Relaxed structures: HfS2Br2

Biaxial strain was applied to HfS2Br2 in the (001) plane. Positive strain is tensile. Indices refer to the conventional cell of the ordered crystal (C2/m). The atoms and the rest of the lattice relaxed, so that the only stress is the imposed one.

HfS2Br2 (C2/m), relaxed in rev-vdW-DF2 (Quantum ESPRESSO):
{"group": "C2/m", "cell": {"a": 6.679, "b": 12.011, "c": 6.937, "beta": 110.94}, "sites": [["Br", "8j", 0.2326, 0.2073, 0.7562], ["Hf", "4g", 0, 0.1398, 0], ["S", "4i", 0.1349, 0, 0.3091], ["S", "4i", 0.185, 0.5, 0.8837]]}

HfS2Br2 (C2/m), relaxed in r2SCAN+D3(BJ) (VASP):
{"group": "C2/m", "cell": {"a": 6.668, "b": 11.97, "c": 6.919, "beta": 110.93}, "sites": [["Br", "8j", 0.2323, 0.2081, 0.7572], ["Hf", "4g", 0, 0.1398, 0], ["S", "4i", 0.1342, 0, 0.3069], ["S", "4i", 0.1874, 0.5, 0.8823]]}

HfS2Br2 (C2/m), +1.5% biaxial strain in the (001) plane, relaxed in HSE06+D3 (VASP):
{"group": "C2/m", "cell": {"a": 6.795, "b": 12.132, "c": 7.098, "beta": 111.04}, "sites": [["Br", "8j", 0.2284, 0.2104, 0.7651], ["Hf", "4g", 0, 0.1393, 0], ["S", "4i", 0.1305, 0, 0.2964], ["S", "4i", 0.1958, 0.5, 0.887]]}

HfS2Br2 (C2/m), +1.5% biaxial strain in the (001) plane, relaxed in rev-vdW-DF2 (Quantum ESPRESSO):
{"group": "C2/m", "cell": {"a": 6.779, "b": 12.191, "c": 6.891, "beta": 111.06}, "sites": [["Br", "8j", 0.2327, 0.2085, 0.7571], ["Hf", "4g", 0, 0.1393, 0], ["S", "4i", 0.1301, 0, 0.3098], ["S", "4i", 0.19, 0.5, 0.8819]]}

HfS2Br2 (C2/m), +1.5% biaxial strain in the (001) plane, relaxed in r2SCAN+D3(BJ) (VASP):
{"group": "C2/m", "cell": {"a": 6.768, "b": 12.15, "c": 6.879, "beta": 111.11}, "sites": [["Br", "8j", 0.2321, 0.2093, 0.7581], ["Hf", "4g", 0, 0.1393, 0], ["S", "4i", 0.1302, 0, 0.3075], ["S", "4i", 0.1923, 0.5, 0.881]]}

HfS2Br2 (C2/m), +3% biaxial strain in the (001) plane, relaxed in HSE06+D3 (VASP):
{"group": "C2/m", "cell": {"a": 6.895, "b": 12.311, "c": 7.061, "beta": 111.18}, "sites": [["Br", "8j", 0.2284, 0.2115, 0.7658], ["Hf", "4g", 0, 0.1388, 0], ["S", "4i", 0.1268, 0, 0.297], ["S", "4i", 0.2009, 0.5, 0.8862]]}

HfS2Br2 (C2/m), +3% biaxial strain in the (001) plane, relaxed in rev-vdW-DF2 (Quantum ESPRESSO):
{"group": "C2/m", "cell": {"a": 6.879, "b": 12.371, "c": 6.854, "beta": 111.37}, "sites": [["Br", "8j", 0.2321, 0.2096, 0.7579], ["Hf", "4g", 0, 0.1388, 0], ["S", "4i", 0.1267, 0, 0.3106], ["S", "4i", 0.1947, 0.5, 0.8804]]}

HfS2Br2 (C2/m), +3% biaxial strain in the (001) plane, relaxed in r2SCAN+D3(BJ) (VASP):
{"group": "C2/m", "cell": {"a": 6.868, "b": 12.329, "c": 6.847, "beta": 111.4}, "sites": [["Br", "8j", 0.2315, 0.2105, 0.7589], ["Hf", "4g", 0, 0.1388, 0], ["S", "4i", 0.1271, 0, 0.3082], ["S", "4i", 0.197, 0.5, 0.8799]]}

HfS2Br2 (C2/m), +4.5% biaxial strain in the (001) plane, relaxed in HSE06+D3 (VASP):
{"group": "C2/m", "cell": {"a": 6.995, "b": 12.49, "c": 7.033, "beta": 111.49}, "sites": [["Br", "8j", 0.2279, 0.2126, 0.7664], ["Hf", "4g", 0, 0.1384, 0], ["S", "4i", 0.1243, 0, 0.2976], ["S", "4i", 0.2055, 0.5, 0.8854]]}

HfS2Br2 (C2/m), +4.5% biaxial strain in the (001) plane, relaxed in rev-vdW-DF2 (Quantum ESPRESSO):
{"group": "C2/m", "cell": {"a": 6.979, "b": 12.551, "c": 6.825, "beta": 111.77}, "sites": [["Br", "8j", 0.2313, 0.2106, 0.7585], ["Hf", "4g", 0, 0.1384, 0], ["S", "4i", 0.1243, 0, 0.3114], ["S", "4i", 0.1992, 0.5, 0.879]]}

HfS2Br2 (C2/m), +4.5% biaxial strain in the (001) plane, relaxed in r2SCAN+D3(BJ) (VASP):
{"group": "C2/m", "cell": {"a": 6.968, "b": 12.509, "c": 6.818, "beta": 111.75}, "sites": [["Br", "8j", 0.231, 0.2115, 0.7594], ["Hf", "4g", 0, 0.1384, 0], ["S", "4i", 0.1245, 0, 0.3088], ["S", "4i", 0.2015, 0.5, 0.8787]]}

HfS2Br2 (C2/m), +4.5% biaxial strain in the (001) plane, other dimensions held, relaxed in HSE06+D3 (VASP):
{"group": "C2/m", "cell": {"a": 6.996, "b": 12.49, "c": 7.169, "beta": 111.57}, "sites": [["Br", "8j", 0.2267, 0.2129, 0.7699], ["Hf", "4g", 0, 0.1384, 0], ["S", "4i", 0.1254, 0, 0.2924], ["S", "4i", 0.2057, 0.5, 0.8883]]}

HfS2Br2 (C2/m), +4.5% biaxial strain in the (001) plane, other dimensions held, relaxed in rev-vdW-DF2 (Quantum ESPRESSO):
{"group": "C2/m", "cell": {"a": 6.98, "b": 12.551, "c": 6.977, "beta": 111.79}, "sites": [["Br", "8j", 0.2296, 0.2112, 0.7621], ["Hf", "4g", 0, 0.1385, 0], ["S", "4i", 0.1262, 0, 0.3051], ["S", "4i", 0.1997, 0.5, 0.8835]]}

HfS2Br2 (C2/m), +4.5% biaxial strain in the (001) plane, other dimensions held, relaxed in r2SCAN+D3(BJ) (VASP):
{"group": "C2/m", "cell": {"a": 6.968, "b": 12.509, "c": 6.958, "beta": 111.74}, "sites": [["Br", "8j", 0.2298, 0.212, 0.7629], ["Hf", "4g", 0, 0.1385, 0], ["S", "4i", 0.1258, 0, 0.303], ["S", "4i", 0.2021, 0.5, 0.8825]]}
